Relaxed structures from a DFT study of these cases:
- the reaction Zr(OCH3)3* + F* + CH3OH(g) → Zr(OCH3)4* + HF(g) at a top Zr atom (originally bonded to already come out onto the surface, 6.4 Å from its site, and has 6 F) on fluorinated monoclinic ZrO2(-111), with 18.0 F per nm²
- the reaction Zr(OCH3)4* → Zr vacancy + Zr(OCH3)4(g) at a top Zr atom (originally bonded to already come out onto the surface, 6.4 Å from its site, and has 6 F) on fluorinated monoclinic ZrO2(-111), with 18.0 F per nm²
- the reaction Zr* + 4 F* → Zr vacancy + ZrF4(g) at a top Zr atom (originally bonded to already come out onto the surface, 6.4 Å from its site, and has 6 F) on fluorinated monoclinic ZrO2(-111), with 18.0 F per nm²
- the reaction Zr* + 4 F* + 4 CH3OH(g) → Zr vacancy + Zr(OCH3)4(g) + 4 HF(g) at a top Zr atom (originally bonded to already come out onto the surface, 6.4 Å from its site, and has 6 F) on fluorinated monoclinic ZrO2(-111), with 18.0 F per nm²
- the reaction Zr(OCH3)3* + F* + Si(CH3)3(OCH3)(g) → Zr(OCH3)4* + SiF(CH3)3(g) at a top Zr atom (originally bonded to already come out onto the surface, 6.4 Å from its site, and has 6 F) on fluorinated monoclinic ZrO2(-111), with 18.0 F per nm²
- the reaction Zr* + 4 F* + 4 Si(CH3)3(OCH3)(g) → Zr vacancy + Zr(OCH3)4(g) + 4 SiF(CH3)3(g) at a top Zr atom (originally bonded to already come out onto the surface, 6.4 Å from its site, and has 6 F) on fluorinated monoclinic ZrO2(-111), with 18.0 F per nm²
- a top Zr atom (originally bonded to already come out onto the surface, 6.4 Å from its site, and has 6 F) carrying 3 OCH3 (the surface has 3 F fewer) on fluorinated monoclinic ZrO2(-111), with 18.0 F per nm²
- a top Zr atom (originally bonded to already come out onto the surface, 6.4 Å from its site, and has 6 F) carrying 4 OCH3 (the surface has 4 F fewer) on fluorinated monoclinic ZrO2(-111), with 18.0 F per nm²

They can include metastable forms and reference structures, such as a clean host or a free molecule. Learned potentials proposed many of the starting structures, and made any amorphous part.

A slab (C4F44H12O52Zr36), relaxed in r2SCAN+rVV10 with the first 48 atoms held:
148
Lattice="11.9703 0 0 -4.9808 11.1149 0 0 0 30" pbc="T T F"
F 9.416 1.998 6.005
F 3.769 5.708 6.004
F -1.879 9.416 6
F 6.556 1.361 6.582
F 0.907 5.067 6.582
F 7.224 8.771 6.582
F 2.499 2.951 6.812
F 8.819 6.657 6.812
F 3.168 10.36 6.813
F -0.054 2.424 6.918
F 6.268 6.127 6.92
F 0.618 9.832 6.919
F 1.662 0.015 7.116
F 7.983 3.722 7.116
F 2.332 7.427 7.116
F 10.669 0.321 7.457
F 5.018 4.027 7.457
F -0.633 7.733 7.457
Zr 9.733 2.516 7.792
Zr 4.082 6.221 7.793
Zr -1.568 9.925 7.79
O 4.276 0.652 7.855
O -1.375 4.358 7.854
O 4.945 8.062 7.856
Zr 6.382 0.217 8.083
Zr 0.73 3.923 8.081
Zr 7.05 7.628 8.082
Zr 3.832 2.529 8.253
Zr -1.818 6.235 8.253
Zr 4.502 9.94 8.254
F 8.421 0.907 8.529
F 2.77 4.612 8.528
F -2.88 8.319 8.529
Zr 0.496 0.382 8.725
Zr 6.815 4.087 8.724
Zr 1.165 7.793 8.724
F 1.828 2.098 8.913
F 8.149 5.802 8.914
F 2.499 9.507 8.915
O 5.924 2.207 8.965
O 0.273 5.912 8.964
O 6.593 9.617 8.966
O -0.662 2.122 9.224
O 5.658 5.827 9.225
O 0.008 9.533 9.225
O 8.57 3.279 9.473
O 2.92 6.984 9.473
O -2.73 10.69 9.473
O 3.856 2.982 10.201
O -1.81 6.664 10.211
O 4.538 10.391 10.194
O 6.678 0.242 10.535
O 1.012 3.951 10.545
O 7.345 7.632 10.58
O 0.225 0.305 10.83
O 6.551 4.01 10.826
O 0.897 7.713 10.833
Zr 5.549 2.022 11.147
O 4.236 0.456 11.211
Zr -0.127 5.751 11.159
Zr 6.235 9.436 11.167
Zr -0.258 2.366 11.286
O -1.405 4.152 11.303
O 4.909 7.867 11.254
Zr 0.382 9.793 11.334
Zr 6.047 6.072 11.374
Zr 8.61 3.562 11.486
Zr 2.977 7.27 11.499
O 9.76 1.759 11.631
O -1.557 9.15 11.613
Zr -2.691 10.984 11.551
O 4.082 5.44 11.65
Zr 8.478 0.16 11.751
Zr 2.809 3.815 11.796
Zr -2.839 7.571 11.823
O 1.735 1.92 12.085
O 8.099 5.572 12.117
O 2.445 9.31 12.05
O 7.356 2.003 12.339
O 1.672 5.702 12.357
O -3.966 9.405 12.375
O 4.476 2.801 12.7
O -1.159 6.559 12.73
O 5.173 10.277 12.697
F -0.189 2.782 13.375
O 6.078 6.522 13.426
O 0.503 10.315 13.389
O 2.685 0.069 13.635
F 8.93 3.737 13.677
O 3.264 7.464 13.676
O 8.135 0.04 13.861
O 2.464 3.779 13.945
O -3.23 7.458 13.934
F 0.757 7.665 14.071
Zr 2.156 9.311 14.14
O 6.511 3.886 14.189
Zr 7.714 5.531 14.225
O 0.168 0.173 14.337
Zr 1.432 1.765 14.303
Zr 2.106 5.793 14.437
Zr 7.673 2.068 14.57
Zr -3.544 9.519 14.637
Zr 4.616 3.422 14.733
F 6.264 8.875 14.667
F 9.805 1.748 14.815
Zr -1.243 7.059 14.814
Zr 5.217 10.878 14.755
F 0.177 5.354 14.884
O -1.473 9.063 14.875
O 5.785 1.509 15.056
O 4.076 5.373 15.066
Zr -0.676 10.951 15.086
Zr 4.916 7.208 15.153
F 3.321 1.824 15.265
F 3.917 9.222 15.357
F 9.42 5.556 15.451
F 6.696 6.229 15.846
F 1.046 9.755 15.781
F 0.836 2.557 15.942
F 2.344 7.055 15.981
F -2.753 10.956 15.993
F 7.909 0.668 16.218
F -3.781 8.595 16.306
O 7.81 3.12 16.353
F -0.606 7.155 16.619
F 5.672 10.72 16.603
H 9.837 3.443 16.709
O 4.871 3.263 16.774
F 4.866 7.47 17.029
O 4.636 0.357 17.115
C 8.929 3.202 17.261
Zr 6.355 1.621 17.443
H 2.94 3.579 17.485
H 4.059 4.97 17.643
C 3.971 3.884 17.703
H -0.989 9.582 17.739
H 9.087 2.247 17.776
H 8.714 3.98 17.992
H 3.483 10.023 18.105
C -0.91 10.602 18.123
H 1.869 9.316 18.334
H -1.902 10.963 18.388
O 6.98 0.244 18.621
H 4.225 3.573 18.714
C 2.569 10.073 18.703
F 6.402 2.86 18.904
H -0.255 10.601 18.992
H 2.816 9.85 19.743

A slab (C4F44H12O52Zr36), relaxed in r2SCAN+rVV10 with the first 48 atoms held:
148
Lattice="11.9703 0 0 -4.9808 11.1149 0 0 0 30" pbc="T T F"
F 9.416 1.998 6.005
F 3.769 5.708 6.004
F -1.879 9.416 6
F 6.556 1.361 6.582
F 0.907 5.067 6.582
F 7.224 8.771 6.582
F 2.499 2.951 6.812
F 8.819 6.657 6.812
F 3.168 10.36 6.813
F -0.054 2.424 6.918
F 6.268 6.127 6.92
F 0.618 9.832 6.919
F 1.662 0.015 7.116
F 7.983 3.722 7.116
F 2.332 7.427 7.116
F 10.669 0.321 7.457
F 5.018 4.027 7.457
F -0.633 7.733 7.457
Zr 9.733 2.516 7.792
Zr 4.082 6.221 7.793
Zr -1.568 9.925 7.79
O 4.276 0.652 7.855
O -1.375 4.358 7.854
O 4.945 8.062 7.856
Zr 6.382 0.217 8.083
Zr 0.73 3.923 8.081
Zr 7.05 7.628 8.082
Zr 3.832 2.529 8.253
Zr -1.818 6.235 8.253
Zr 4.502 9.94 8.254
F 8.421 0.907 8.529
F 2.77 4.612 8.528
F -2.88 8.319 8.529
Zr 0.496 0.382 8.725
Zr 6.815 4.087 8.724
Zr 1.165 7.793 8.724
F 1.828 2.098 8.913
F 8.149 5.802 8.914
F 2.499 9.507 8.915
O 5.924 2.207 8.965
O 0.273 5.912 8.964
O 6.593 9.617 8.966
O -0.662 2.122 9.224
O 5.658 5.827 9.225
O 0.008 9.533 9.225
O 8.57 3.279 9.473
O 2.92 6.984 9.473
O -2.73 10.69 9.473
O 3.841 2.95 10.208
O -1.813 6.641 10.204
O 4.526 10.409 10.185
O 1.004 3.933 10.527
O 7.328 7.62 10.544
O 6.669 0.252 10.554
O 0.23 0.311 10.82
O 6.552 4.004 10.818
O 0.89 7.698 10.843
Zr -0.095 5.735 11.145
Zr 6.2 9.436 11.141
Zr 5.558 2.035 11.151
O 4.254 0.462 11.287
Zr -0.266 2.354 11.289
O 4.905 7.862 11.254
O -1.389 4.152 11.354
Zr 6.026 6.068 11.354
Zr 0.393 9.781 11.354
Zr 8.614 3.549 11.486
Zr 2.955 7.252 11.535
Zr -2.687 10.971 11.529
O 9.77 1.765 11.617
O 4.062 5.437 11.591
O -1.578 9.139 11.573
Zr 8.453 0.168 11.781
Zr 2.789 3.849 11.81
Zr -2.87 7.572 11.763
O 2.455 9.318 12.04
O 1.723 1.908 12.124
O 8.087 5.563 12.107
O -3.977 9.392 12.322
O 7.394 2.026 12.365
O 1.648 5.655 12.388
O 4.516 2.926 12.684
O -1.18 6.607 12.692
O 5.142 10.305 12.651
O 6.034 6.438 13.418
O 0.45 10.069 13.414
F -0.205 2.76 13.458
O 2.738 0.019 13.612
O 3.309 7.475 13.626
F 9.147 3.923 13.762
O 8.085 0.012 13.906
O 2.438 3.731 13.947
O -3.264 7.466 13.909
O 0.191 0.153 14.14
F 0.81 7.501 14.054
Zr 7.685 5.554 14.207
Zr 2.194 9.228 14.167
Zr 1.532 1.687 14.279
O 6.624 3.81 14.269
F 5.625 1.346 14.478
F 6.231 8.824 14.504
F -0.161 5.026 14.575
Zr -3.617 9.525 14.562
Zr 4.61 3.482 14.679
Zr 2.022 5.71 14.675
Zr -1.236 7.088 14.675
Zr 5.24 10.925 14.677
O 9.771 1.744 14.837
Zr 7.68 2.003 14.771
O 4.071 5.376 15.042
O -1.584 9.016 15.041
Zr -0.684 10.834 15.135
Zr 4.861 7.252 15.17
F 3.389 1.861 15.32
F 3.985 9.302 15.368
Zr -1.405 3.537 15.636
O -2.489 5.638 15.636
F 6.671 6.236 15.831
F 1.051 9.686 15.781
O 0.436 2.398 15.908
F 2.612 7.336 15.877
F -2.898 11.074 15.867
F 7.391 0.866 16.283
O 8.477 3.304 16.28
F -0.125 6.894 16.28
F 7.911 8.834 16.301
F 5.344 3.104 16.442
F 1.734 4.834 16.354
F 5.814 10.807 16.515
H -3.186 7.211 16.843
F 4.473 0.143 16.977
C 9.176 6.203 16.964
F 4.964 7.546 17.038
H 1.786 1.491 17.223
C 0.913 2.135 17.257
O -1.091 3.951 17.443
H 8.407 5.591 17.423
H -1.882 6.212 17.545
C 8.181 3.008 17.665
H 1.18 3.081 17.714
H 0.129 1.621 17.811
H 7.105 2.901 17.78
H 8.67 2.079 17.964
H 8.544 3.822 18.286
C -0.75 4.343 18.749
H 0.064 5.07 18.705
H -1.613 4.796 19.244
H -0.435 3.474 19.329

A slab (C4F44H12O52Zr36), relaxed in r2SCAN+rVV10 with the first 48 atoms held:
148
Lattice="11.9703 0 0 -4.9808 11.1149 0 0 0 30" pbc="T T F"
F 9.416 1.998 6.005
F 3.769 5.708 6.004
F -1.879 9.416 6
F 6.556 1.361 6.582
F 0.907 5.067 6.582
F 7.224 8.771 6.582
F 2.499 2.951 6.812
F 8.819 6.657 6.812
F 3.168 10.36 6.813
F -0.054 2.424 6.918
F 6.268 6.127 6.92
F 0.618 9.832 6.919
F 1.662 0.015 7.116
F 7.983 3.722 7.116
F 2.332 7.427 7.116
F 10.669 0.321 7.457
F 5.018 4.027 7.457
F -0.633 7.733 7.457
Zr 9.733 2.516 7.792
Zr 4.082 6.221 7.793
Zr -1.568 9.925 7.79
O 4.276 0.652 7.855
O -1.375 4.358 7.854
O 4.945 8.062 7.856
Zr 6.382 0.217 8.083
Zr 0.73 3.923 8.081
Zr 7.05 7.628 8.082
Zr 3.832 2.529 8.253
Zr -1.818 6.235 8.253
Zr 4.502 9.94 8.254
F 8.421 0.907 8.529
F 2.77 4.612 8.528
F -2.88 8.319 8.529
Zr 0.496 0.382 8.725
Zr 6.815 4.087 8.724
Zr 1.165 7.793 8.724
F 1.828 2.098 8.913
F 8.149 5.802 8.914
F 2.499 9.507 8.915
O 5.924 2.207 8.965
O 0.273 5.912 8.964
O 6.593 9.617 8.966
O -0.662 2.122 9.224
O 5.658 5.827 9.225
O 0.008 9.533 9.225
O 8.57 3.279 9.473
O 2.92 6.984 9.473
O -2.73 10.69 9.473
O 3.84 2.953 10.209
O -1.812 6.64 10.201
O 4.525 10.408 10.185
O 1.007 3.93 10.524
O 7.326 7.62 10.539
O 6.668 0.258 10.554
O 0.23 0.311 10.82
O 6.552 4.005 10.819
O 0.889 7.697 10.842
Zr -0.083 5.728 11.134
Zr 6.196 9.437 11.143
Zr 5.552 2.038 11.152
O 4.25 0.461 11.285
Zr -0.267 2.352 11.287
O 4.907 7.86 11.259
O -1.385 4.153 11.351
Zr 6.025 6.065 11.357
Zr 0.393 9.782 11.354
Zr 8.615 3.553 11.484
Zr 2.952 7.251 11.544
Zr -2.687 10.968 11.528
O 9.766 1.767 11.609
O 4.066 5.437 11.598
O -1.577 9.135 11.579
Zr 8.451 0.173 11.778
Zr 2.785 3.854 11.821
Zr -2.88 7.57 11.752
O 2.454 9.323 12.031
O 1.727 1.903 12.126
O 8.086 5.565 12.107
O -3.98 9.388 12.319
O 7.392 2.031 12.37
O 1.65 5.653 12.385
O 4.505 2.922 12.688
O -1.184 6.599 12.677
O 5.144 10.313 12.653
F -0.22 2.715 13.446
O 6.047 6.434 13.43
O 0.455 10.089 13.411
O 2.735 0.006 13.615
O 3.329 7.5 13.622
F 9.154 3.933 13.75
O 8.086 0.019 13.903
O -3.249 7.461 13.901
O 2.42 3.733 13.953
F 0.827 7.529 13.958
O 0.199 0.14 14.155
Zr 7.695 5.547 14.22
Zr 2.207 9.238 14.158
Zr 1.53 1.685 14.276
O 6.606 3.817 14.265
F 5.619 1.349 14.486
F -0.159 4.958 14.514
F 6.236 8.824 14.5
Zr -1.199 7.085 14.621
Zr -3.609 9.513 14.562
Zr 4.588 3.492 14.681
Zr 1.972 5.715 14.737
Zr 5.242 10.931 14.681
O 9.754 1.752 14.845
Zr 7.665 2.009 14.762
O 4.048 5.386 15.038
O -1.56 8.99 15.051
Zr -0.68 10.829 15.132
Zr 4.865 7.248 15.156
F 3.379 1.854 15.317
F 3.992 9.309 15.37
Zr -1.418 3.535 15.638
O -2.427 5.662 15.63
F 6.7 6.225 15.849
F 1.056 9.671 15.775
O 0.414 2.386 15.904
F 2.622 7.344 15.876
F -2.872 11.043 15.877
F 0.102 6.76 16.114
O 8.452 3.35 16.238
F 7.396 0.883 16.29
F 7.91 8.824 16.3
F 5.309 3.106 16.443
F 1.788 4.749 16.379
F 5.817 10.808 16.516
H -3.132 7.246 16.817
F 4.496 0.145 16.972
C -2.649 6.281 16.951
F 4.97 7.534 17.027
H 1.728 1.431 17.221
C 0.87 2.094 17.255
O -1.108 3.954 17.448
H -1.688 6.386 17.443
H 8.664 5.641 17.526
C 7.908 3.387 17.577
H 7.146 4.163 17.638
H 1.156 3.027 17.727
H 0.069 1.592 17.795
H 7.451 2.428 17.81
H 8.718 3.583 18.276
C -0.732 4.36 18.741
H 0.131 5.026 18.674
H -1.558 4.888 19.224
H -0.475 3.488 19.345
